Relaxed surfaces of Mo2RhB2 (Pnnm)

Miller indices refer to the conventional cell with roughly a = 7.4 Å, b = 9.4 Å, c = 3.2 Å. A slab's termination, or an adsorbate's site, needn't be the most stable one. Unless it was free, the lattice is the bulk crystal's, which may come from another functional.

A (221) slab (32 B, 32 Mo and 16 Rh atoms), relaxed in RPBE:
80
Lattice="9.8238 0 0 4.2499 10.6836 0 0 0 22.0438" pbc="T T F"
B 9.396 5.566 7.335
B 9.739 0.195 7.391
B 3.286 3.129 7.392
B 7.962 8.46 7.44
B 9.186 7.266 7.468
Mo 1.934 1.224 7.644
B 9.626 1.903 7.707
B 3.183 4.83 7.672
Mo 11.325 6.66 7.692
B 7.846 10.136 7.713
Rh 8.255 3.754 7.786
Mo 5.325 4.023 7.763
Rh 12.83 9.081 7.805
Mo 10.014 9.375 7.822
Rh 4.672 1.299 7.984
Mo 7.144 6.336 7.965
Rh 4.313 6.61 7.977
Mo 7.593 1.016 8.098
Mo 11.001 3.865 8.06
Mo 5.856 9.083 8.088
B 7.306 4.559 9.473
B 11.91 9.883 9.487
B 1.277 2.098 9.573
Mo 9.393 5.677 9.646
B 5.978 7.401 9.609
Mo 9.83 0.155 9.671
Mo 3.431 3.005 9.728
Rh 6.252 2.668 9.834
Mo 8.119 8.354 9.777
Rh 2.84 0.287 9.93
Rh 2.437 5.612 9.919
Rh 10.863 7.989 9.945
Mo 5.138 5.201 10.111
Mo 8.975 2.801 10.226
B 7.253 6.215 10.236
Mo 9.796 10.582 10.186
B 7.707 0.824 10.347
B 11.137 3.742 10.326
Mo 3.851 8.045 10.268
B 5.962 9.108 10.383
B 9.014 0.99 11.697
B 5.185 3.39 11.66
B 9.835 8.756 11.718
Mo 7.297 4.453 11.776
B 3.894 6.283 11.808
Mo 11.996 9.697 11.818
Mo 1.352 1.916 11.858
Mo 6.01 7.297 11.932
Rh 4.058 1.528 12.114
Rh 10.109 4.509 12.099
Rh 8.711 6.886 12.125
Rh 4.896 9.831 12.209
Mo 3.029 4.144 12.267
Mo 7.716 9.494 12.316
Mo 6.892 1.66 12.373
B 5.17 5.097 12.435
Mo 11.579 6.821 12.398
B 9.87 10.4 12.471
B 9.062 2.615 12.556
B 3.841 7.939 12.571
Mo 9.128 0.799 13.946
Mo 5.292 3.415 13.956
Mo 9.971 8.633 13.984
Rh 2.226 0.516 14.059
Rh 6.834 5.888 14.066
Mo 4.004 6.162 14.079
Mo 10.957 3.123 14.221
Rh 8.141 3.417 14.239
B 3.302 2.362 14.331
Mo 5.823 8.475 14.281
Rh 12.717 8.744 14.257
B 11.345 10.595 14.337
Mo 4.963 0.59 14.4
Mo 9.647 5.838 14.351
B 7.964 7.668 14.372
B 3.186 4.038 14.604
B 11.786 5.233 14.576
B 6.983 1.62 14.653
B 11.575 6.932 14.709
B 7.861 9.369 14.652

A (221) slab with CO added as an adsorbate (32 B, 1 C, 32 Mo, 1 O and 16 Rh atoms), relaxed in RPBE with the first 40 atoms held:
82
Lattice="9.8238 0 0 4.2499 10.6836 0 0 0 22.0438" pbc="T T F"
B 9.739 0.195 6.141
B 3.286 3.129 6.142
B 9.396 5.566 6.085
B 9.186 7.266 6.218
B 7.962 8.46 6.19
Mo 1.934 1.224 6.394
B 3.183 4.83 6.422
Mo 11.325 6.66 6.442
B 9.626 1.903 6.457
Rh 8.255 3.754 6.536
Mo 5.325 4.023 6.513
B 7.846 10.136 6.463
Rh 12.83 9.081 6.555
Mo 10.014 9.375 6.572
Rh 4.672 1.299 6.734
Mo 7.144 6.336 6.715
Rh 4.313 6.61 6.727
Mo 7.593 1.016 6.848
Mo 11.001 3.865 6.81
Mo 5.856 9.083 6.838
B 7.306 4.559 8.223
B 11.91 9.883 8.237
B 1.277 2.098 8.323
Mo 9.83 0.155 8.421
Mo 9.393 5.677 8.396
B 5.978 7.401 8.359
Mo 3.431 3.005 8.478
Mo 8.119 8.354 8.527
Rh 6.252 2.668 8.584
Rh 2.84 0.287 8.68
Rh 2.437 5.612 8.669
Rh 10.863 7.989 8.695
Mo 5.138 5.201 8.861
Mo 9.796 10.582 8.936
Mo 8.975 2.801 8.976
B 7.253 6.215 8.986
Mo 3.851 8.045 9.018
B 7.707 0.824 9.097
B 11.137 3.742 9.076
B 5.962 9.108 9.133
B 9.014 0.99 10.438
B 5.179 3.387 10.399
Mo 7.295 4.449 10.529
B 9.822 8.756 10.464
Mo 1.35 1.913 10.615
B 3.889 6.277 10.553
Mo 11.985 9.691 10.558
Mo 6.009 7.298 10.678
Rh 4.055 1.53 10.873
Rh 10.099 4.492 10.869
Rh 8.712 6.887 10.881
Mo 3.023 4.138 11.022
Rh 4.873 9.829 10.974
Mo 6.915 1.648 11.119
Mo 11.577 6.82 11.147
Mo 7.702 9.491 11.07
B 5.164 5.096 11.172
B 9.86 10.406 11.205
B 9.07 2.594 11.322
B 3.836 7.93 11.315
Mo 5.301 3.433 12.694
Mo 9.98 8.658 12.735
Rh 2.268 0.499 12.808
Mo 9.185 0.807 12.788
Rh 6.853 5.901 12.814
Mo 4.029 6.164 12.824
B 3.301 2.393 12.957
Mo 10.958 3.171 13.048
Rh 8.109 3.441 12.968
Mo 5.831 8.459 13.025
Rh 12.735 8.76 12.998
Mo 4.988 0.583 13.146
Mo 9.672 5.857 13.1
B 7.983 7.674 13.125
B 11.374 10.604 13.124
B 11.816 5.263 13.337
B 6.956 1.635 13.391
B 3.204 4.055 13.357
B 7.865 9.372 13.408
B 11.601 6.956 13.454
C 10.029 1.571 14.442
O 10.515 2.175 15.363

A (221) slab with CO added as an adsorbate (32 B, 1 C, 32 Mo, 1 O and 16 Rh atoms), relaxed in RPBE with the first 40 atoms held:
82
Lattice="9.8238 0 0 4.2499 10.6836 0 0 0 22.0438" pbc="T T F"
B 9.739 0.195 6.141
B 3.286 3.129 6.142
B 9.396 5.566 6.085
B 9.186 7.266 6.218
B 7.962 8.46 6.19
Mo 1.934 1.224 6.394
B 3.183 4.83 6.422
Mo 11.325 6.66 6.442
B 9.626 1.903 6.457
Rh 8.255 3.754 6.536
Mo 5.325 4.023 6.513
B 7.846 10.136 6.463
Rh 12.83 9.081 6.555
Mo 10.014 9.375 6.572
Rh 4.672 1.299 6.734
Mo 7.144 6.336 6.715
Rh 4.313 6.61 6.727
Mo 7.593 1.016 6.848
Mo 11.001 3.865 6.81
Mo 5.856 9.083 6.838
B 7.306 4.559 8.223
B 11.91 9.883 8.237
B 1.277 2.098 8.323
Mo 9.83 0.155 8.421
Mo 9.393 5.677 8.396
B 5.978 7.401 8.359
Mo 3.431 3.005 8.478
Mo 8.119 8.354 8.527
Rh 6.252 2.668 8.584
Rh 2.84 0.287 8.68
Rh 2.437 5.612 8.669
Rh 10.863 7.989 8.695
Mo 5.138 5.201 8.861
Mo 9.796 10.582 8.936
Mo 8.975 2.801 8.976
B 7.253 6.215 8.986
Mo 3.851 8.045 9.018
B 7.707 0.824 9.097
B 11.137 3.742 9.076
B 5.962 9.108 9.133
B 9.016 0.991 10.447
B 5.186 3.392 10.412
Mo 7.295 4.456 10.527
B 3.888 6.278 10.544
B 9.832 8.759 10.462
Mo 1.356 1.914 10.604
Mo 11.999 9.693 10.566
Mo 6.006 7.289 10.693
Rh 10.116 4.515 10.84
Rh 4.061 1.527 10.86
Rh 8.707 6.891 10.891
Mo 3.035 4.154 11.022
Rh 4.891 9.818 10.981
Mo 6.895 1.663 11.124
Mo 11.594 6.82 11.143
Mo 7.711 9.488 11.063
B 5.167 5.103 11.196
B 9.862 10.41 11.208
B 9.068 2.619 11.303
B 3.835 7.927 11.326
Mo 9.132 0.8 12.695
Mo 5.289 3.4 12.706
Mo 9.972 8.661 12.73
Rh 2.23 0.532 12.805
Rh 6.87 5.875 12.817
Mo 4.023 6.198 12.909
Mo 10.957 3.128 12.963
Rh 8.146 3.414 12.987
B 7.957 7.708 12.996
Rh 12.68 8.771 12.999
Mo 4.976 0.602 13.148
B 3.301 2.372 13.096
Mo 9.649 5.824 13.094
Mo 5.83 8.521 13.093
B 11.356 10.612 13.133
B 11.786 5.238 13.32
B 6.986 1.636 13.413
B 3.183 4.045 13.363
B 11.532 6.937 13.443
B 7.87 9.395 13.398
C 4.868 6.987 14.563
O 5.391 7.575 15.468
